Relaxed structures: P-4m2 AlGaAs2(112) [zincblende (110)] on Imma NiFe2O4(100) [spinel (110)]

1 cell of AlGaAs2(112) on 1 of NiFe2O4(100), with [1-10] along [010]; the film is strained by +3.8% and +2.9% in the plane and −1.7% along its normal. The learned potential PET-MAD placed the film on the substrate, for up to three pairs of terminations. DFT then relaxed up to 6 Å on each side of the interface, with the rest of the substrate held and the rest of the film rigid, and the same atoms of each slab alone.

The interface (11 Al, 22 As, 32 Fe, 11 Ga, 16 Ni and 64 O atoms), relaxed in r2SCAN+rVV10:
156
Lattice="5.8651 0 0 0 8.24 0 0 0 57.6" pbc="T T F"
O 1.465 0.147 6.628
O 1.466 3.674 6.726
Fe 1.467 1.888 6.873
Ni 0.124 4.22 8.141
Ni 2.807 4.217 8.142
Fe 1.465 7.283 8.116
O 0.019 2.108 8.223
O 2.912 2.106 8.221
O 2.942 6.171 8.22
O 5.851 6.173 8.22
Fe 4.398 1.181 8.569
O 4.397 4.178 9.448
Fe 4.396 6.181 9.454
O 1.465 3.995 9.62
O 1.466 0.167 9.689
Fe 1.463 2.086 9.728
O 4.398 8.116 9.749
O 0.056 2.063 11.118
O 2.875 2.063 11.117
Fe 4.398 3.228 11.074
Fe 1.466 5.121 11.11
O 3.042 6.158 11.109
O 5.754 6.158 11.11
Ni 0.018 8.196 11.13
Ni 2.915 8.197 11.13
O 1.466 0.069 12.517
O 4.399 8.171 12.517
Fe 1.466 2.06 12.575
O 1.466 4.051 12.632
O 4.399 4.189 12.632
Fe 4.399 6.18 12.575
Fe 4.399 1.01 14.04
O 0.079 2.079 14.04
O 2.854 2.079 14.04
Ni 0 4.12 14.04
Ni 2.933 4.12 14.04
O 3.011 6.16 14.04
O 5.787 6.16 14.04
Fe 1.466 7.23 14.04
O 1.466 4.051 15.449
O 4.399 4.189 15.449
Fe 1.466 2.06 15.507
Fe 4.399 6.18 15.507
O 1.466 0.069 15.564
O 4.399 8.171 15.564
Ni 0 0 16.973
Ni 2.933 0 16.973
O 0.079 2.041 16.973
O 2.854 2.041 16.973
Fe 4.399 3.11 16.973
Fe 1.466 5.13 16.973
O 3.011 6.2 16.973
O 5.787 6.2 16.973
O 1.466 0.069 18.381
Fe 1.466 2.06 18.439
Fe 4.399 6.18 18.439
O 4.399 8.171 18.381
O 1.466 4.051 18.496
O 4.399 4.189 18.496
Fe 4.399 1.01 19.905
O 0.079 2.079 19.905
O 2.854 2.079 19.905
Ni 0 4.12 19.905
Ni 2.933 4.12 19.905
O 3.011 6.16 19.905
O 5.787 6.16 19.905
Fe 1.466 7.23 19.905
O 1.466 4.051 21.313
O 4.399 4.189 21.313
O 1.466 0.069 21.428
Fe 1.466 2.06 21.371
Fe 4.399 6.18 21.371
O 4.399 8.171 21.428
Ni 0 0 22.837
Ni 2.933 0 22.837
O 0.079 2.041 22.837
O 2.854 2.041 22.837
Fe 4.399 3.11 22.837
Fe 1.466 5.13 22.837
O 3.011 6.2 22.837
O 5.787 6.2 22.837
O 1.466 0.069 24.245
O 4.399 8.171 24.245
Fe 1.466 2.06 24.303
Fe 4.399 6.18 24.303
O 1.466 4.051 24.361
O 4.399 4.189 24.361
Ni 0.009 4.114 25.745
Ni 2.92 4.113 25.749
O 2.969 6.18 25.707
Fe 4.401 1.013 25.773
O 0.09 2.064 25.761
O 2.848 2.068 25.826
O 5.775 6.18 25.758
Fe 1.438 7.265 25.79
O 4.405 4.226 27.095
O 1.466 3.991 27.195
Fe 4.311 6.227 27.186
O 4.382 8.198 27.338
O 1.452 0.072 27.369
Fe 1.446 2.033 27.369
Fe 4.427 3.044 28.494
O 2.917 6.164 28.499
O 0.016 2.004 28.612
Fe 1.426 5.167 28.613
O 5.774 6.223 28.578
Ni 2.912 8.157 28.729
Ni 5.844 0.025 28.819
O 2.887 2.001 28.95
O 4.056 4 30.092
Fe 4.783 5.732 30.148
O 4.107 7.525 30.248
Al 2.756 2.742 30.67
As 1.187 0.638 30.994
As 1.299 4.844 31.114
Ga 2.659 7.066 31.469
As 4.112 2.49 32.869
Ga 5.608 0.492 32.975
Al 5.596 4.482 33.03
As 4.282 6.611 33.21
Ga 2.725 2.493 34.93
As 1.25 0.471 34.962
As 1.26 4.542 34.969
Al 2.639 6.628 35.039
Al 5.628 0.459 36.944
As 4.186 2.507 36.944
Ga 5.62 4.577 36.941
As 4.188 6.648 36.941
As 1.256 0.461 38.908
Al 2.695 2.511 38.911
As 1.253 4.559 38.911
Ga 2.687 6.629 38.908
Ga 5.62 0.441 40.875
As 4.188 2.513 40.875
Al 5.628 4.563 40.877
As 4.186 6.612 40.878
As 1.253 0.424 42.845
Ga 2.687 2.494 42.842
As 1.256 4.566 42.842
Al 2.695 6.616 42.844
Al 5.628 0.428 44.812
As 4.186 2.477 44.812
Ga 5.62 4.546 44.809
As 4.188 6.618 44.809
As 1.243 0.438 46.774
Al 2.683 2.496 46.761
As 1.226 4.544 46.794
Ga 2.675 6.606 46.764
As 4.206 2.503 48.728
As 4.209 6.615 48.747
Ga 5.636 0.437 48.799
Al 5.635 4.562 48.822
Ga 2.279 2.491 50.228
Al 2.286 6.631 50.235
As 1.097 0.447 50.889
As 1.131 4.564 50.875

The strained slab of P-4m2 AlGaAs2(112) [zincblende (110)] alone (11 Al, 22 As and 11 Ga atoms), relaxed in r2SCAN+rVV10:
44
Lattice="5.8651 0 0 0 8.24 0 0 0 33.6" pbc="T T F"
As 1.369 0.572 6.784
As 1.393 4.692 6.79
Ga 2.542 6.76 7.443
Al 2.542 2.627 7.455
Al 0.04 4.693 8.849
Ga 0.033 0.573 8.867
As 4.474 2.636 8.928
As 4.469 6.75 8.937
As 1.499 0.571 10.891
Ga 2.938 2.64 10.912
As 1.49 4.704 10.882
Al 2.947 6.756 10.913
Al 0.022 0.584 12.868
As 4.446 2.632 12.868
Ga 0.014 4.702 12.866
As 4.448 6.774 12.866
As 1.515 0.586 14.833
Al 2.955 2.636 14.835
As 1.513 4.685 14.835
Ga 2.947 6.755 14.833
Ga 0.014 0.567 16.8
As 4.448 2.639 16.8
Al 0.022 4.689 16.802
As 4.446 6.737 16.802
As 1.513 0.55 18.769
Ga 2.947 2.619 18.767
As 1.515 4.691 18.767
Al 2.955 6.741 18.769
Al 0.022 0.554 20.736
As 4.446 2.602 20.736
Ga 0.014 4.672 20.734
As 4.448 6.744 20.734
As 1.502 0.563 22.698
Al 2.943 2.621 22.685
As 1.485 4.669 22.719
Ga 2.935 6.731 22.689
Ga 0.031 0.562 24.724
As 4.466 2.629 24.652
Al 0.03 4.688 24.746
As 4.468 6.74 24.672
Ga 2.539 2.617 26.152
Al 2.546 6.757 26.16
As 1.357 0.573 26.814
As 1.39 4.689 26.8
